Relaxed structures from a DFT study of an O vacancy in amorphous In-Ga-Zn oxide (In:Ga:Zn = 1:1:4)

They can include metastable forms and reference structures, such as a clean host or a free molecule. Learned potentials proposed many of the starting structures, and made any amorphous part.

A periodic cell (Ga12In12O83Zn48, charge +2), relaxed in r2SCAN:
155
Lattice="12.5053 0 0 0 12.5053 0 0 0 12.5053" pbc="T T T"
O 5.69 5.318 0.034
O 1.222 1.904 0.188
O 0.314 7.844 0.15
Zn 3.446 8.502 0.523
O 5.309 11.16 0.467
Ga 3.655 5.19 0.613
O 9.995 5.653 0.644
In 7.857 5.428 0.683
Zn 6.519 9.738 0.74
O 10.562 12.219 0.674
Zn 11.099 7.32 0.755
O 5.38 8.099 0.789
O 1.754 5.279 1.006
O 9.645 8.638 0.992
O 5.978 2.725 1.139
Ga 7.388 1.561 1.215
O 0.535 11.192 1.188
In 10.792 1.781 1.276
Zn 1.227 3.465 1.339
Zn 0.816 9.317 1.33
Zn 1.412 0.395 1.537
O 8.873 2.606 1.632
O 3.255 0.792 1.897
O 11.846 3.509 2.137
O 2.376 8.388 2.148
In 4.874 12.11 2.193
Zn 10.721 5.031 2.386
O 4.303 5.257 2.383
Zn 1.332 6.658 2.361
Zn 5.886 4.1 2.487
O 7.088 5.856 2.525
Zn 5.491 7.022 2.468
O 7.14 9.339 2.495
O 11.844 6.628 2.572
Ga 8.927 9.276 2.633
O 6.83 0.411 2.655
O 12.288 0.925 2.665
In 11.449 11.486 2.742
O 12.102 9.402 3.134
O 9.511 10.918 3.247
O 2.032 3.213 3.319
Zn 8.716 3.026 3.565
Zn 2.912 1.534 3.696
O 4.468 10.676 3.659
O 9.4 7.897 3.828
Ga 11.231 7.864 3.759
Zn 3.294 8.904 3.772
In 0.059 2.762 3.931
Zn 3.157 4.784 3.931
O 9.556 4.774 3.924
O 9.642 1.38 3.993
O 6.787 3.289 4.003
Zn 8.259 6.266 4.031
Zn 8.424 12.338 3.995
O 4.972 7.906 4.115
Zn 6.07 9.572 4.077
O 1.884 6.206 4.167
Zn 6.224 1.481 4.291
O 2 0.005 4.58
O 4.442 1.122 4.853
Zn 0.509 9.701 4.875
O 12 11.336 5.174
Zn 3.601 11.64 5.165
O 12.116 7.592 5.387
O 2.277 9.394 5.388
O 12.229 4.405 5.477
O 4.32 5.057 5.543
Ga 0.677 6.029 5.481
O 7.239 10.146 5.46
O 7.327 0.557 5.613
Zn 6.143 4.219 5.577
O 7.051 5.984 5.604
O 12.219 1.733 5.674
Zn 10.268 4.639 5.736
Zn 5.143 6.886 5.749
Ga 0.688 0.134 5.818
Zn 10.258 1.563 5.78
Zn 4.262 2.036 6.55
Zn 10.604 11.15 6.528
O 9.409 3.163 6.71
Ga 8.2 9.261 6.737
O 9.98 9.337 6.69
O 2.371 2.947 6.792
O 4.43 10.894 6.788
In 6.397 11.628 6.796
Zn 10.885 7.678 6.91
O 6.028 2.932 7.03
Zn 0.371 3.076 7.038
Zn 3.077 4.724 7.027
O 9.8 6.071 6.969
O 9.669 0.29 7.112
O 1.467 5.908 7.153
Ga 7.975 6.112 7.222
In 2.975 9.215 7.305
In 7.879 1.779 7.424
O 4.623 7.898 7.396
O 1.177 0.287 7.549
O 7.562 7.823 7.672
O 7.437 10.301 8.134
O 4.068 1.002 8.171
O 11.511 11.119 8.246
Zn 2.244 1.656 8.342
O 6.781 0.344 8.586
Zn 10.111 3.617 8.568
O 7.297 5.104 8.566
O 11.919 7.648 8.615
Zn 3.922 11.661 8.612
O 11.855 2.719 8.658
Zn 5.713 4.001 8.688
O 3.953 4.89 8.806
Ga 0.986 6.666 8.764
In 6.036 8.87 8.777
O 2.37 10.558 8.813
O 2.324 7.921 9.039
Zn 0.724 11.623 9.042
In 10.528 0.503 9.05
Zn 3.948 6.793 9.053
O 9.047 2.062 9.266
Zn 10.642 6.708 9.633
Zn 5.295 1.137 9.688
In 10.857 9.824 9.66
O 5.316 10.663 9.828
Zn 7.533 11.404 9.772
O 9.981 5.042 9.905
O 2.072 2.49 10.038
O 5.435 7.434 10.069
O 6.075 2.799 10.191
Zn 2.733 4.303 10.238
O 1.147 5.535 10.217
O 9.474 11.495 10.189
Zn 7.994 5.502 10.26
O 12.22 0.324 10.376
Zn 1.841 9.388 10.377
O 9.873 8.249 10.486
In 0.136 2.34 10.696
O 0.102 10.179 10.719
Zn 7.95 2.261 10.827
O 4.012 0.372 10.994
Ga 4.366 11.114 11.414
O 8.114 4.08 11.63
Zn 10.132 4.289 11.731
O 7.634 6.99 11.691
Zn 2.977 1.755 11.822
Ga 5.539 6.998 11.804
O 3.054 9.876 11.767
O 7.801 10.113 11.805
O 11.019 2.669 11.883
Zn 5.561 3.435 11.903
Zn 1.399 6.485 11.886
Ga 8.709 8.52 11.879
O 3.563 3.703 11.973
O 3.452 6.726 12.016
Zn 12.121 11.623 11.982
O 7.756 0.793 12.091
Zn 8.989 11.775 12.125

A periodic cell (Ga12In12O83Zn48, charge +2), relaxed in HSE06:
155
Lattice="12.5053 0 0 0 12.5053 0 0 0 12.5053" pbc="T T T"
O 5.694 5.328 0.025
O 0.305 7.844 0.147
O 1.223 1.885 0.183
Zn 3.447 8.507 0.52
O 5.296 11.157 0.478
Ga 3.65 5.184 0.607
In 7.851 5.455 0.669
O 9.979 5.656 0.661
O 10.566 12.232 0.661
Zn 11.09 7.324 0.766
O 5.377 8.092 0.793
Zn 6.505 9.734 0.75
O 1.756 5.267 1.004
O 9.64 8.646 0.986
O 6 2.725 1.13
Ga 7.396 1.556 1.215
O 0.528 11.194 1.18
In 10.813 1.786 1.257
Zn 1.218 3.451 1.334
Zn 0.809 9.316 1.332
Zn 1.418 0.392 1.537
O 8.896 2.557 1.644
O 3.257 0.762 1.937
O 2.373 8.396 2.143
O 11.844 3.504 2.15
In 4.879 12.105 2.198
Zn 10.73 5.037 2.397
O 4.304 5.237 2.37
Zn 1.331 6.656 2.356
Zn 5.899 4.091 2.478
O 7.092 5.849 2.51
Zn 5.48 6.999 2.463
O 7.15 9.36 2.497
O 11.842 6.643 2.574
Ga 8.932 9.281 2.628
O 6.822 0.412 2.653
O 12.275 0.919 2.659
In 11.444 11.49 2.708
O 12.098 9.42 3.141
O 9.521 10.927 3.221
O 2.023 3.197 3.328
Zn 8.723 3.021 3.564
Zn 2.915 1.526 3.716
O 4.472 10.681 3.658
O 9.407 7.895 3.801
Ga 11.235 7.878 3.761
Zn 3.299 8.908 3.769
In 0.058 2.756 3.926
Zn 3.153 4.779 3.921
O 9.556 4.771 3.929
O 9.638 1.387 4.035
O 6.786 3.284 4.002
Zn 8.262 6.26 4.023
Zn 8.438 12.351 3.982
O 4.973 7.901 4.104
Zn 6.069 9.568 4.071
O 1.878 6.193 4.158
Zn 6.24 1.474 4.305
O 2.008 0.014 4.629
O 4.456 1.127 4.864
Zn 0.52 9.734 4.869
O 12.013 11.349 5.204
Zn 3.628 11.658 5.164
O 12.11 7.583 5.381
O 2.275 9.372 5.389
O 12.22 4.416 5.454
O 4.324 5.056 5.536
Ga 0.671 6.031 5.468
O 7.215 10.136 5.475
O 7.331 0.546 5.633
Zn 6.149 4.218 5.574
O 7.058 5.985 5.608
O 12.23 1.757 5.671
Zn 10.259 4.635 5.745
Zn 5.146 6.884 5.738
Ga 0.683 0.156 5.84
Zn 10.276 1.564 5.81
Zn 10.61 11.123 6.534
Zn 4.276 2.034 6.562
O 9.96 9.318 6.614
O 9.403 3.154 6.731
Ga 8.191 9.257 6.734
O 2.392 2.951 6.8
O 4.444 10.9 6.793
In 6.408 11.621 6.804
Zn 10.882 7.681 6.904
O 6.046 2.931 7.034
Zn 0.389 3.132 7.017
Zn 3.084 4.733 7.023
O 9.79 6.073 6.973
O 9.684 0.275 7.124
O 1.456 5.896 7.142
Ga 7.971 6.117 7.226
In 2.987 9.223 7.289
In 7.886 1.767 7.425
O 4.627 7.913 7.391
O 1.125 0.317 7.579
O 7.56 7.826 7.674
O 7.428 10.289 8.135
O 4.066 0.997 8.178
Zn 2.247 1.662 8.337
O 11.474 11.058 8.271
O 6.794 0.336 8.583
Zn 10.126 3.596 8.583
O 7.27 5.138 8.572
O 11.913 7.63 8.612
Zn 3.929 11.655 8.613
O 11.917 2.858 8.66
Zn 5.714 4.002 8.686
Ga 0.989 6.668 8.747
O 3.952 4.903 8.804
In 6.033 8.862 8.766
O 2.365 10.564 8.776
Zn 3.949 6.806 9.048
O 2.319 7.931 9.002
Zn 0.692 11.61 9.023
In 10.461 0.419 9.073
O 9.064 2.031 9.274
Zn 10.642 6.692 9.628
Zn 5.303 1.14 9.682
In 10.877 9.795 9.715
O 5.329 10.663 9.834
Zn 7.498 11.37 9.788
O 9.961 5.039 9.915
O 2.058 2.492 10.041
O 5.408 7.476 10.083
O 6.081 2.8 10.191
Zn 2.723 4.305 10.228
O 1.161 5.562 10.21
O 9.453 11.437 10.21
O 12.16 0.346 10.349
Zn 7.991 5.481 10.265
Zn 1.871 9.407 10.349
O 9.888 8.232 10.512
In 0.113 2.35 10.646
O 0.128 10.21 10.711
Zn 7.948 2.259 10.827
O 4.017 0.368 10.989
Ga 4.375 11.12 11.416
O 8.113 4.076 11.652
Zn 10.125 4.298 11.744
O 7.626 6.996 11.686
Zn 2.957 1.76 11.787
Ga 5.526 7.003 11.804
O 3.071 9.873 11.751
O 7.791 10.1 11.822
O 11.07 2.713 11.902
Zn 5.563 3.443 11.905
Zn 1.396 6.481 11.895
Ga 8.703 8.517 11.881
O 3.569 3.707 11.962
O 3.451 6.726 12.028
Zn 12.127 11.651 11.974
O 7.755 0.788 12.093
Zn 8.977 11.767 12.139

A periodic cell (Ga12In12O83Zn48, charge +2), relaxed in r2SCAN:
155
Lattice="12.5053 0 0 0 12.5053 0 0 0 12.5053" pbc="T T T"
O 5.687 5.33 0.052
O 1.209 1.878 0.187
O 0.325 7.809 0.203
O 5.337 11.2 0.48
Ga 3.676 5.194 0.635
O 9.995 5.652 0.648
Zn 3.433 8.508 0.577
In 7.853 5.392 0.716
O 10.551 12.22 0.699
Zn 11.096 7.309 0.776
O 5.364 8.124 0.816
Zn 6.515 9.756 0.797
O 1.759 5.243 0.975
O 9.663 8.626 1.064
Ga 7.453 1.656 1.22
O 6.004 2.773 1.167
O 0.526 11.17 1.213
In 10.812 1.781 1.278
Zn 1.24 3.436 1.342
Zn 0.813 9.297 1.393
Zn 1.406 0.376 1.536
O 8.931 2.699 1.638
O 3.238 0.819 1.883
O 11.848 3.503 2.133
O 2.345 8.31 2.181
In 4.944 12.255 2.156
Zn 1.269 6.592 2.279
Zn 10.707 5.014 2.376
O 4.304 5.278 2.415
O 7.103 5.885 2.546
Zn 5.547 7.078 2.498
O 7.116 9.234 2.534
O 6.905 0.511 2.645
Zn 5.885 4.117 2.559
O 11.838 6.604 2.622
O 12.309 0.91 2.688
Ga 8.905 9.254 2.696
In 11.424 11.484 2.745
O 12.095 9.402 3.167
O 1.985 3.269 3.307
O 9.491 10.91 3.276
Zn 8.784 3.04 3.596
Zn 2.93 1.571 3.678
Ga 11.223 7.86 3.784
O 4.785 11.073 3.814
In 0.047 2.779 3.936
O 9.402 7.886 3.888
O 9.68 1.367 3.985
O 6.913 3.37 4.017
Zn 3.195 4.721 3.972
O 9.61 4.796 3.956
Zn 2.999 8.104 4.012
Zn 8.405 12.363 3.978
Zn 8.267 6.239 4.068
Zn 5.983 9.595 4.064
O 1.965 6.319 4.176
O 4.926 7.902 4.163
Zn 6.218 1.558 4.26
O 2.158 0.093 4.735
O 4.459 2.079 4.676
Zn 0.495 9.677 4.919
Zn 3.418 11.229 5.114
O 12.074 11.353 5.21
O 12.159 7.635 5.404
O 2.317 9.386 5.408
O 7.226 10.094 5.445
O 12.279 4.456 5.492
Ga 0.717 6.067 5.496
O 7.263 0.567 5.574
Zn 6.095 4.195 5.565
O 4.314 5.124 5.581
O 7.063 5.983 5.643
O 12.234 1.755 5.679
Zn 10.272 1.561 5.781
Zn 10.305 4.655 5.764
Zn 5.227 6.901 5.821
Ga 0.732 0.174 5.854
Zn 4.238 2.081 6.535
Zn 10.629 11.157 6.531
O 9.998 9.344 6.643
O 9.434 3.165 6.705
Ga 8.217 9.261 6.722
In 6.351 11.593 6.715
O 4.395 10.832 6.823
O 2.31 3.022 6.884
Zn 10.899 7.695 6.932
O 9.828 6.08 6.996
O 9.662 0.285 7.096
O 6.059 2.967 7.074
Zn 0.346 3.078 7.081
Zn 3.096 4.761 7.071
O 1.551 6.046 7.143
Ga 7.999 6.116 7.25
In 7.861 1.783 7.386
In 2.982 9.178 7.392
O 4.645 7.887 7.453
O 1.112 0.333 7.611
O 7.607 7.835 7.702
O 4.052 1.008 8.108
O 7.438 10.322 8.097
O 11.488 11.115 8.275
Zn 2.244 1.671 8.363
O 6.734 0.35 8.515
Zn 10.076 3.628 8.583
O 7.323 5.132 8.61
O 11.93 7.658 8.635
Zn 3.921 11.667 8.611
O 11.808 2.69 8.682
Zn 5.742 4.026 8.712
Ga 1.003 6.692 8.784
In 6.072 8.887 8.798
O 2.354 10.574 8.844
O 3.973 4.907 8.852
In 10.528 0.529 9.04
Zn 3.975 6.8 9.135
O 2.345 7.935 9.12
Zn 0.704 11.622 9.072
O 9.012 2.057 9.243
Zn 5.276 1.158 9.639
Zn 10.662 6.721 9.668
In 10.827 9.848 9.708
Zn 7.548 11.48 9.678
O 5.333 10.681 9.832
O 9.99 5.055 9.923
O 2.068 2.492 10.064
O 5.47 7.47 10.113
O 6.058 2.794 10.207
O 1.151 5.532 10.21
O 9.441 11.525 10.193
Zn 2.744 4.298 10.261
Zn 8.008 5.551 10.3
O 12.195 0.314 10.402
Zn 1.845 9.423 10.437
O 9.888 8.252 10.547
In 0.13 2.328 10.708
Zn 7.938 2.274 10.812
O 0.086 10.172 10.757
O 4.009 0.373 10.965
Ga 4.395 11.125 11.424
O 8.107 4.086 11.633
Zn 10.127 4.284 11.741
O 7.645 6.993 11.749
Zn 2.977 1.748 11.83
Ga 5.559 7.02 11.844
O 3.081 9.89 11.809
O 11.011 2.663 11.883
Zn 5.562 3.441 11.919
Zn 1.419 6.487 11.874
O 7.83 10.107 11.899
O 3.57 3.695 11.999
O 3.455 6.734 12.034
Ga 8.725 8.516 11.952
Zn 12.108 11.621 12.011
O 7.791 0.844 12.117
Zn 8.958 11.779 12.143

A periodic cell (Ga12In12O83Zn48, charge +2), relaxed in HSE06:
155
Lattice="12.5053 0 0 0 12.5053 0 0 0 12.5053" pbc="T T T"
O 5.689 5.343 0.042
O 1.212 1.86 0.184
O 0.314 7.806 0.2
O 5.326 11.202 0.487
Ga 3.672 5.189 0.629
Zn 3.436 8.515 0.576
In 7.846 5.432 0.699
O 9.98 5.654 0.668
O 10.559 12.232 0.682
Zn 11.085 7.311 0.786
O 5.362 8.118 0.818
Zn 6.502 9.756 0.804
O 1.76 5.233 0.977
O 9.657 8.633 1.054
Ga 7.457 1.643 1.22
O 6.028 2.774 1.156
O 0.521 11.171 1.203
In 10.836 1.785 1.257
Zn 1.236 3.422 1.341
Zn 0.804 9.296 1.392
Zn 1.415 0.372 1.54
O 8.956 2.638 1.647
O 3.241 0.79 1.926
O 11.85 3.496 2.148
O 2.339 8.314 2.173
In 4.942 12.24 2.164
Zn 1.268 6.592 2.274
Zn 10.719 5.016 2.389
O 4.306 5.259 2.402
Zn 5.899 4.109 2.544
O 7.106 5.881 2.531
Zn 5.534 7.054 2.491
O 7.124 9.252 2.535
O 6.893 0.506 2.644
O 11.837 6.617 2.622
O 12.293 0.901 2.68
Ga 8.907 9.259 2.687
In 11.417 11.485 2.702
O 12.091 9.42 3.173
O 9.5 10.918 3.246
O 1.979 3.254 3.317
Zn 8.791 3.033 3.59
Zn 2.939 1.565 3.704
Ga 11.227 7.875 3.782
O 4.761 11.039 3.789
In 0.049 2.764 3.931
O 9.409 7.886 3.861
O 9.672 1.372 4.033
O 6.915 3.367 4.013
Zn 3.19 4.725 3.961
O 9.609 4.791 3.958
Zn 2.997 8.112 4.003
Zn 8.417 12.374 3.971
Zn 8.268 6.233 4.059
Zn 5.984 9.588 4.063
O 1.962 6.319 4.172
O 4.922 7.89 4.154
Zn 6.243 1.554 4.275
O 4.479 2.036 4.693
O 2.158 0.099 4.775
Zn 0.499 9.698 4.921
Zn 3.426 11.235 5.11
O 12.088 11.358 5.252
O 12.155 7.633 5.395
O 2.318 9.382 5.412
O 12.272 4.464 5.47
Ga 0.71 6.07 5.484
O 7.203 10.089 5.463
O 7.268 0.555 5.598
Zn 6.105 4.189 5.566
O 4.318 5.115 5.574
O 7.068 5.982 5.644
O 12.247 1.772 5.677
Zn 10.289 1.565 5.815
Zn 10.296 4.649 5.77
Zn 5.229 6.893 5.808
Ga 0.73 0.188 5.878
Zn 4.25 2.086 6.548
Zn 10.634 11.137 6.543
O 9.979 9.332 6.598
O 9.429 3.159 6.728
Ga 8.207 9.26 6.723
In 6.362 11.589 6.732
O 4.408 10.842 6.824
O 2.335 3.025 6.889
Zn 10.894 7.698 6.924
O 9.816 6.084 6.99
O 9.676 0.276 7.115
O 6.08 2.966 7.081
Zn 0.368 3.126 7.059
Zn 3.101 4.771 7.068
O 1.532 6.026 7.133
Ga 7.995 6.121 7.251
In 7.869 1.773 7.395
O 4.646 7.902 7.444
In 2.996 9.192 7.377
O 1.079 0.36 7.636
O 7.601 7.837 7.7
O 4.057 1.007 8.119
O 7.427 10.309 8.103
O 11.458 11.069 8.299
Zn 2.252 1.678 8.36
O 6.751 0.342 8.521
Zn 10.095 3.611 8.599
O 7.296 5.168 8.615
O 11.924 7.64 8.627
Zn 3.927 11.666 8.612
O 11.867 2.81 8.681
Zn 5.745 4.028 8.712
O 3.973 4.919 8.85
Ga 1.006 6.697 8.767
In 6.067 8.878 8.787
O 2.352 10.581 8.812
In 10.467 0.458 9.066
Zn 3.974 6.813 9.121
O 2.339 7.946 9.08
Zn 0.678 11.615 9.053
O 9.032 2.035 9.256
Zn 5.287 1.162 9.639
Zn 10.661 6.713 9.665
Zn 7.506 11.44 9.707
In 10.842 9.83 9.754
O 5.346 10.678 9.839
O 9.973 5.057 9.932
O 2.058 2.497 10.067
O 5.44 7.508 10.122
O 6.066 2.798 10.209
O 1.166 5.56 10.203
O 9.42 11.475 10.209
Zn 2.736 4.302 10.252
Zn 8.007 5.533 10.302
O 12.144 0.336 10.377
Zn 1.87 9.441 10.409
O 9.9 8.243 10.565
In 0.114 2.336 10.662
O 0.108 10.198 10.748
Zn 7.937 2.276 10.816
O 4.013 0.369 10.96
Ga 4.402 11.131 11.426
O 8.107 4.088 11.656
O 7.636 7.004 11.738
Zn 2.961 1.754 11.798
Zn 10.121 4.294 11.754
Ga 5.537 7.027 11.841
O 3.094 9.889 11.794
O 11.065 2.709 11.901
Zn 5.566 3.452 11.921
Zn 1.416 6.481 11.884
Ga 8.718 8.518 11.949
O 7.821 10.101 11.91
O 3.576 3.701 11.99
O 3.453 6.734 12.047
Zn 12.119 11.645 11.999
O 7.788 0.838 12.114
Zn 8.951 11.777 12.153

A periodic cell (Ga12In12O83Zn48, charge +2), relaxed in r2SCAN:
155
Lattice="12.5053 0 0 0 12.5053 0 0 0 12.5053" pbc="T T T"
O 5.687 5.326 0.031
O 1.204 1.879 0.172
O 0.315 7.805 0.198
O 5.358 11.199 0.453
Ga 3.662 5.194 0.607
O 9.99 5.646 0.641
Zn 3.438 8.508 0.565
In 7.851 5.412 0.686
O 10.56 12.223 0.672
Zn 11.082 7.311 0.767
O 5.369 8.114 0.781
Zn 6.518 9.748 0.787
O 1.751 5.245 0.964
O 9.639 8.619 1.036
O 5.993 2.751 1.137
Ga 7.431 1.619 1.202
O 0.532 11.182 1.195
In 10.802 1.788 1.263
Zn 1.231 3.44 1.314
Zn 0.816 9.309 1.368
Zn 1.415 0.381 1.545
O 8.905 2.673 1.627
O 3.25 0.857 1.86
O 11.855 3.514 2.12
In 4.913 12.218 2.139
O 2.34 8.312 2.151
Zn 1.249 6.613 2.256
Zn 10.695 5.012 2.38
O 4.3 5.278 2.378
Zn 5.878 4.12 2.496
O 7.096 5.857 2.531
Zn 5.554 7.082 2.469
O 7.1 9.205 2.526
O 6.887 0.475 2.63
O 11.816 6.608 2.606
O 12.288 0.923 2.66
Ga 8.891 9.249 2.671
In 11.422 11.486 2.724
O 12.095 9.408 3.149
O 9.479 10.908 3.23
O 2.026 3.259 3.319
Zn 8.716 3.028 3.576
Zn 2.915 1.569 3.678
O 4.638 10.912 3.678
Ga 11.225 7.871 3.778
In 0.057 2.77 3.915
Zn 3.168 4.801 3.922
O 9.563 4.769 3.939
O 9.397 7.889 3.865
O 9.656 1.383 3.976
O 6.793 3.303 4.002
Zn 8.267 6.258 4.041
Zn 2.999 8.186 3.983
Zn 8.417 12.356 3.959
O 1.943 6.335 4.149
O 4.915 7.865 4.136
Zn 5.949 9.582 4.055
Zn 6.218 1.488 4.279
O 2.001 0.031 4.571
O 4.428 1.233 4.848
Zn 0.519 9.751 4.875
Zn 3.619 11.668 5.109
O 11.999 11.363 5.171
O 12.274 4.441 5.446
O 12.113 7.589 5.394
O 2.232 9.263 5.421
O 7.185 10.077 5.444
O 4.317 5.077 5.54
Ga 0.702 6.068 5.471
O 7.326 0.547 5.589
Zn 6.138 4.221 5.573
O 7.066 5.985 5.624
O 12.219 1.762 5.666
Zn 10.303 4.644 5.736
Ga 0.689 0.163 5.807
Zn 10.261 1.562 5.767
Zn 5.207 6.892 5.793
Zn 10.604 11.141 6.528
Zn 4.26 2.065 6.564
O 9.976 9.331 6.623
O 9.416 3.166 6.693
Ga 8.197 9.243 6.705
In 6.382 11.601 6.74
O 2.36 2.972 6.81
O 4.392 10.92 6.775
Zn 10.888 7.688 6.921
O 6.038 2.947 7.033
Zn 0.373 3.097 7.035
Zn 3.089 4.737 7.035
O 9.828 6.061 6.979
O 9.678 0.288 7.1
O 1.505 5.959 7.133
Ga 8.005 6.104 7.237
In 2.993 9.238 7.32
In 7.877 1.774 7.397
O 4.648 7.917 7.41
O 1.148 0.3 7.547
O 7.607 7.817 7.698
O 7.445 10.306 8.098
O 4.053 1.024 8.175
Zn 2.228 1.659 8.341
O 11.5 11.093 8.254
O 6.758 0.346 8.538
O 11.853 2.736 8.65
Zn 10.102 3.624 8.559
O 7.318 5.1 8.576
O 11.924 7.661 8.623
Zn 3.936 11.68 8.611
Zn 5.726 4.011 8.691
O 3.966 4.903 8.81
Ga 1.002 6.694 8.751
In 6.071 8.872 8.788
O 2.379 10.581 8.827
In 10.521 0.497 9.042
Zn 0.718 11.619 9.032
Zn 3.959 6.807 9.062
O 2.342 7.942 9.052
O 9.042 2.057 9.242
Zn 5.293 1.147 9.678
Zn 10.665 6.709 9.654
In 10.862 9.822 9.695
Zn 7.541 11.441 9.709
O 5.341 10.671 9.82
O 9.984 5.048 9.903
O 2.07 2.492 10.04
O 5.456 7.433 10.07
O 6.078 2.8 10.187
Zn 2.738 4.301 10.233
O 1.157 5.547 10.191
O 9.456 11.494 10.185
Zn 7.998 5.529 10.269
O 12.209 0.319 10.365
Zn 1.868 9.413 10.394
O 9.902 8.241 10.538
In 0.131 2.337 10.683
O 0.115 10.176 10.741
Zn 7.955 2.273 10.806
O 4.021 0.371 10.99
Ga 4.399 11.116 11.413
O 8.11 4.085 11.62
Zn 10.128 4.287 11.726
O 7.637 6.99 11.706
Zn 2.976 1.747 11.828
Ga 5.536 7.008 11.808
O 3.088 9.877 11.784
O 11.013 2.667 11.866
Zn 5.561 3.441 11.896
Zn 1.41 6.496 11.855
Ga 8.715 8.514 11.917
O 7.818 10.106 11.864
O 3.567 3.699 11.969
O 3.45 6.733 12.013
Zn 12.128 11.631 11.986
O 7.79 0.827 12.091
Zn 8.971 11.769 12.13

A periodic cell (Ga12In12O83Zn48, charge +2), relaxed in HSE06:
155
Lattice="12.5053 0 0 0 12.5053 0 0 0 12.5053" pbc="T T T"
O 5.69 5.336 0.022
O 1.207 1.86 0.166
O 0.303 7.809 0.185
O 5.34 11.194 0.466
Ga 3.658 5.187 0.6
Zn 3.439 8.513 0.563
In 7.844 5.443 0.672
O 9.973 5.65 0.66
O 10.564 12.236 0.656
Zn 11.072 7.315 0.773
O 5.365 8.106 0.789
Zn 6.502 9.744 0.797
O 1.752 5.234 0.964
O 9.635 8.63 1.026
O 6.016 2.753 1.127
Ga 7.437 1.611 1.201
In 10.825 1.794 1.24
O 0.524 11.184 1.181
Zn 1.222 3.425 1.307
Zn 0.806 9.308 1.363
Zn 1.424 0.377 1.539
O 8.93 2.619 1.637
O 3.253 0.825 1.903
O 11.855 3.509 2.134
O 2.332 8.316 2.144
In 4.916 12.206 2.15
Zn 1.25 6.609 2.252
Zn 10.707 5.019 2.391
O 4.302 5.257 2.367
Zn 5.893 4.11 2.486
O 7.1 5.852 2.518
Zn 5.535 7.052 2.466
O 7.111 9.228 2.53
O 6.879 0.476 2.629
O 11.817 6.626 2.6
O 12.275 0.916 2.651
Ga 8.896 9.255 2.663
In 11.415 11.491 2.681
O 12.094 9.43 3.154
O 9.491 10.918 3.205
O 2.018 3.242 3.33
Zn 8.727 3.022 3.573
Zn 2.917 1.558 3.7
O 4.643 10.91 3.682
O 9.408 7.889 3.837
Ga 11.233 7.887 3.777
In 0.056 2.759 3.909
Zn 3.165 4.794 3.914
O 9.564 4.766 3.941
Zn 8.431 12.37 3.948
O 9.654 1.388 4.02
O 6.796 3.297 4.001
Zn 8.272 6.255 4.032
Zn 2.996 8.185 3.976
O 1.942 6.327 4.142
O 4.913 7.858 4.127
Zn 5.952 9.576 4.054
Zn 6.235 1.481 4.294
O 2.01 0.035 4.623
O 4.444 1.232 4.857
Zn 0.542 9.799 4.858
Zn 3.651 11.69 5.114
O 12.013 11.379 5.206
O 12.267 4.451 5.42
O 12.103 7.574 5.385
O 2.224 9.239 5.426
O 4.324 5.073 5.532
Ga 0.697 6.07 5.457
O 7.167 10.067 5.464
O 7.33 0.535 5.61
Zn 6.149 4.219 5.571
O 7.073 5.986 5.626
O 12.233 1.787 5.665
Zn 10.294 4.639 5.743
Ga 0.686 0.186 5.836
Zn 10.281 1.561 5.8
Zn 5.211 6.887 5.782
Zn 10.612 11.115 6.533
Zn 4.277 2.062 6.573
O 9.958 9.315 6.583
O 9.413 3.155 6.714
Ga 8.188 9.238 6.711
O 2.387 2.977 6.812
O 4.411 10.922 6.784
In 6.396 11.594 6.753
Zn 10.885 7.687 6.911
O 6.059 2.945 7.036
Zn 0.398 3.163 7.009
Zn 3.098 4.748 7.031
O 9.816 6.062 6.98
O 9.689 0.272 7.113
O 1.49 5.942 7.122
Ga 8 6.108 7.24
In 3.002 9.245 7.303
In 7.886 1.761 7.401
O 4.648 7.928 7.403
O 1.105 0.332 7.58
O 7.6 7.817 7.701
O 7.432 10.291 8.106
O 4.056 1.02 8.18
Zn 2.237 1.671 8.335
O 11.465 11.041 8.278
O 6.776 0.337 8.542
Zn 10.123 3.604 8.573
O 7.287 5.134 8.581
O 11.916 7.641 8.619
Zn 3.939 11.675 8.613
O 11.929 2.906 8.65
Zn 5.726 4.01 8.69
Ga 1.004 6.695 8.734
O 3.965 4.915 8.809
In 6.061 8.862 8.775
O 2.372 10.586 8.79
O 2.334 7.951 9.016
Zn 0.686 11.61 9.015
In 10.444 0.403 9.069
Zn 3.956 6.818 9.059
O 9.065 2.029 9.252
Zn 10.664 6.692 9.649
Zn 5.304 1.148 9.672
In 10.88 9.788 9.735
Zn 7.492 11.395 9.741
O 5.353 10.669 9.831
O 9.96 5.046 9.914
O 2.057 2.494 10.043
O 5.424 7.477 10.086
O 6.084 2.801 10.188
Zn 2.728 4.304 10.224
O 1.172 5.574 10.185
O 9.43 11.427 10.205
O 12.146 0.348 10.336
Zn 7.995 5.509 10.273
Zn 1.892 9.432 10.366
In 0.107 2.353 10.625
O 9.915 8.224 10.56
O 0.136 10.21 10.722
Zn 7.955 2.272 10.806
O 4.023 0.365 10.981
Ga 4.402 11.121 11.418
O 8.107 4.082 11.643
Zn 10.119 4.297 11.739
O 7.628 6.999 11.7
Zn 2.955 1.753 11.786
Ga 5.52 7.015 11.81
O 3.098 9.876 11.77
O 11.067 2.715 11.885
Zn 5.565 3.449 11.898
Zn 1.408 6.491 11.865
Ga 8.708 8.514 11.916
O 7.805 10.095 11.879
O 3.573 3.703 11.959
O 3.448 6.732 12.027
Zn 12.131 11.66 11.972
O 7.787 0.821 12.09
Zn 8.959 11.762 12.142
